Relaxed structures: F-43m GaP(110) on Pm-3m TlCl(110)

1 cell of GaP(110) on 1 of TlCl(110), with [1-10] along [001]; the film is strained by −1.2% and −1.2% in the plane and +0.8% along its normal. The learned potential PET-MAD placed the film on the substrate, for up to three pairs of terminations. DFT then relaxed up to 6 Å on each side of the interface, with the rest of the substrate held and the rest of the film rigid, and the same atoms of each slab alone.

The strained slab of F-43m GaP(110) alone (10 Ga and 10 P atoms), relaxed in r2SCAN+rVV10:
20
Lattice="3.7962 0 0 0 5.3686 0 0 0 32" pbc="T T F"
P 0.011 5.334 7.076
Ga 1.907 4.191 7.684
Ga 0.017 1.123 9.15
P 1.915 2.483 9.247
P 0.011 5.186 11.142
Ga 1.91 3.823 11.188
Ga 0.009 1.118 13.095
P 1.908 2.475 13.095
Ga 1.907 3.803 15.031
P 0.009 5.16 15.032
Ga 0.009 1.118 16.968
P 1.908 2.475 16.969
Ga 1.907 3.803 18.905
P 0.009 5.16 18.905
Ga 0.013 1.136 20.813
P 1.91 2.498 20.857
Ga 1.914 3.804 22.849
P 0.015 5.164 22.752
Ga 0.01 1.504 24.314
P 1.909 2.646 24.924
